Relaxed point defects in NiFeBeSi (F-43m)

Each is one defect in a periodic cell, named by the atoms that it adds and removes. Nearby atoms may have rearranged, and its site needn't be the most stable one. Unless it was free, the lattice is the bulk crystal's, which may come from another functional.

One interstitial H atom (Be8Fe8HNi8Si8, net moment 0.2 μB), relaxed in r2SCAN with the lattice free:
33
Lattice="5.3681 -0.0037 -5.3805 -0.014 -0.0083 -10.7749 -0.0345 5.4258 -26.9332" pbc="T T T"
Fe 4.027 4.093 -33.646
Si 2.657 5.419 -32.341
Fe 1.306 4.06 -30.987
Ni 4.011 4.063 -30.983
Be 2.688 5.217 -29.585
Ni 1.312 4.067 -28.275
Fe 4.025 4.058 -28.259
Be 2.662 2.722 -26.95
Fe 1.316 4.084 -25.599
Ni 4.018 4.082 -25.6
Be -0.022 2.723 -24.245
Si 2.682 2.884 -24.201
Ni 1.306 4.098 -22.882
Be 2.671 2.715 -21.553
Si -0.005 2.693 -21.55
Fe 4.017 1.356 -20.198
Be -0.017 2.719 -18.859
Si 2.677 2.72 -18.854
Fe 1.334 1.36 -17.513
Ni 4.021 1.363 -17.5
Si -0.011 2.713 -16.168
Ni 1.312 1.359 -14.839
Fe 3.992 1.355 -14.792
H 2.638 1.222 -13.926
Fe 1.359 1.37 -12.153
Ni 4.032 1.375 -12.12
Be 0.007 0.036 -10.77
Si 2.685 0.01 -10.783
Ni 1.34 1.364 -9.422
Si -0.004 0.003 -8.084
Be 2.691 0.006 -8.079
Be 0.001 0.021 -5.395
Si 0.005 0.005 -2.697
